Relaxed structures from a DFT study of the aqueous cleavage of the Si-O bond of Si(OH)3-OGa(OH)2(H2O) (a cluster model of a silicate of Ga) by water (helped by H3PO4); 3 further explicit waters

They can include metastable forms and fragments. Learned potentials proposed many of the starting structures.

The reactants' complex (1 Ga, 18 H, 15 O, 1 P and 1 Si atoms, singlet), relaxed in B3LYP-D4 in a continuum of water:
36
pbc="F F F"
O 0.146 -0.925 -1.392
Ga 1.619 0.058 -0.643
O 1.384 1.78 -1.414
O 3.18 -0.78 -1.084
O 1.483 0.172 1.163
Si 0.444 -0.116 2.355
O 1.338 -0.626 3.633
O -0.418 1.186 2.834
O -0.674 -1.253 1.902
O 0.176 -3.085 0.107
O -2.01 0.463 -1.355
P -2.648 0.911 -0.058
O -2.94 -0.354 0.86
O -1.927 1.972 0.727
O -4.114 1.475 -0.348
O 0.261 3.428 0.186
O 2.853 -3.25 0.062
O -0.515 1.802 -3.166
H 0.034 -1.807 -0.927
H 0.705 1.8 -2.177
H 3.334 -0.812 -2.041
H -0.816 2.703 -3.361
H 0.879 -0.817 4.464
H -1.033 1.55 2.148
H -0.368 -2.001 1.327
H 3.062 -2.402 -0.407
H 1.157 -3.268 0.106
H -0.742 -0.421 -1.357
H -4.639 0.938 -0.967
H 1.013 2.461 -0.738
H 0.709 3.503 1.043
H -1.194 1.417 -2.555
H -0.577 2.926 0.374
H -0.273 -3.925 -0.073
H -2.113 -0.75 1.268
H 3.224 -3.95 -0.496

The products' complex (1 Ga, 18 H, 15 O, 1 P and 1 Si atoms, singlet), relaxed in B3LYP-D4 in a continuum of water:
36
pbc="F F F"
O 1.916 -0.548 2.276
Ga 0.452 -1.65 2.197
O 0.458 -2.99 3.429
O 0.385 -2.354 0.417
O -1.161 -0.614 2.322
Si 1.937 1.416 -0.839
O 0.824 0.805 -1.875
O 2.749 0.24 -0.052
O 3.072 2.187 -1.732
O -1.041 1.88 1.475
O -2.92 -1.106 0.515
P -2.43 -0.561 -0.797
O -3.382 -1.008 -2.003
O -2.543 1.025 -0.717
O -1.038 -0.971 -1.22
O 1.274 2.486 0.198
O 2.659 -2.366 -0.833
O -1.337 2.35 -2.597
H 1.903 0.072 3.02
H -0.318 -3.565 3.349
H -0.203 -1.827 -0.226
H 1.289 -2.444 -0.039
H 0.16 0.119 -1.583
H 2.45 0.002 0.882
H 2.785 2.853 -2.374
H -1.68 1.735 0.741
H -1.416 2.586 2.025
H -1.898 -0.888 1.665
H -4.324 -0.809 -1.867
H -1.036 0.366 2.132
H -0.469 1.89 -2.511
H 0.432 2.271 0.672
H 3.374 -2.866 -0.41
H 2.852 -1.415 -0.645
H -1.643 2.16 -3.498
H -2.132 1.535 -1.496

An intermediate (1 Ga, 18 H, 15 O, 1 P and 1 Si atoms, singlet), relaxed in B3LYP-D4 in a continuum of water:
36
pbc="F F F"
O -0.312 0.583 2.142
Ga -0.073 1.811 0.697
O -1.819 2.201 0.017
O 0.636 3.371 1.302
O 0.814 0.943 -0.665
Si 0.238 0.45 -2.131
O -0.915 -0.761 -2.096
O -0.973 1.689 -2.379
O 1.157 0.791 -3.474
O -0.811 -2.598 -0.014
O 1.9 -2.201 0.314
P 2.547 -1.247 1.288
O 1.749 -0.878 2.513
O 3.939 -1.906 1.718
O 3.006 0.067 0.507
O 1.498 -1.11 -2.042
O -2.152 -1.225 1.792
O -3.751 0.733 0.843
H -1.064 -0.088 2.039
H -1.721 2.061 -0.979
H 1.573 3.277 1.533
H -2.601 1.618 0.341
H -1.822 -0.435 -2.194
H -0.648 2.551 -2.679
H 0.837 1.517 -4.028
H 0.144 -2.519 0.22
H -0.9 -2.01 -0.798
H 1.642 -1.56 -1.152
H 0.528 0.017 2.324
H 4.377 -1.471 2.469
H 2.38 -0.898 -2.387
H 2.242 0.463 -0.015
H -1.679 -1.82 1.132
H -2.372 -1.772 2.561
H -3.285 -0.076 1.175
H -4.307 0.433 0.107

An intermediate (1 Ga, 18 H, 15 O, 1 P and 1 Si atoms, singlet), relaxed in B3LYP-D4 in a continuum of water:
36
pbc="F F F"
O -1.636 -0.348 2.487
Ga -0.967 1.175 1.667
O -2.775 1.653 0.747
O -0.748 2.889 2.279
O -0.218 0.713 -0.097
Si -0.285 1.439 -1.664
O -1.481 0.901 -2.684
O -1.282 2.745 -1.092
O 1.029 2.367 -2.086
O -0.464 -2.29 -2.351
O 0.236 -3.411 -0.048
P 0.777 -2.63 1.108
O -0.261 -2.497 2.291
O 1.938 -3.538 1.741
O 1.334 -1.248 0.782
O 0.7 0.008 -2.318
O 3 -0.497 -1.183
O 0.876 0.696 2.482
H -2.56 -0.524 2.256
H -2.459 2.155 -0.061
H -1.526 3.436 2.101
H -3.281 0.889 0.422
H -2.286 1.438 -2.663
H -0.851 3.438 -0.571
H 0.941 3.318 -1.931
H -0.198 -2.737 -1.498
H -0.139 -2.863 -3.061
H 0.24 -0.902 -2.358
H -0.81 -1.628 2.338
H 2.373 -3.146 2.517
H 1.634 -0.142 -1.967
H 0.368 -0.089 0.035
H 3.48 -1.232 -1.594
H 2.529 -0.887 -0.404
H 1.251 -0.072 1.962
H 1.522 1.419 2.417

An intermediate (1 Ga, 18 H, 15 O, 1 P and 1 Si atoms, singlet), relaxed in B3LYP-D4 in a continuum of water:
36
pbc="F F F"
O -2.112 2.398 -1.419
Ga -1.629 1.048 -0.301
O -0.453 1.812 1.035
O -2.957 0.129 0.603
O -0.617 -0.298 -1.15
Si 0.408 -0.273 -2.728
O 1.312 -0.186 -4.195
O -0.74 0.808 -3.291
O 0.259 -1.936 -2.813
O -1.192 -0.564 4.061
O 0.317 -1.868 0.838
P 1.389 -1.098 1.581
O 0.892 0.05 2.43
O 2.168 -2.153 2.488
O 2.494 -0.602 0.562
O 1.478 2.779 -0.414
O 1.677 0.349 -1.759
O -2.018 -1.773 1.936
H -1.75 2.139 -2.289
H 0.294 2.295 0.548
H -2.471 -0.99 1.398
H -3.548 0.702 1.116
H 1.91 -0.929 -4.35
H -0.567 1.096 -4.198
H -0.273 -2.368 -2.131
H -0.356 -0.299 3.598
H -0.916 -1.122 4.805
H 1.564 1.971 -0.971
H 0.016 1.136 1.624
H 2.79 -1.762 3.125
H 1.178 3.476 -1.017
H -0.288 -0.943 -0.468
H 2.484 0.477 -2.283
H 2.149 -0.23 -0.307
H -1.108 -1.898 1.487
H -1.785 -1.374 2.848
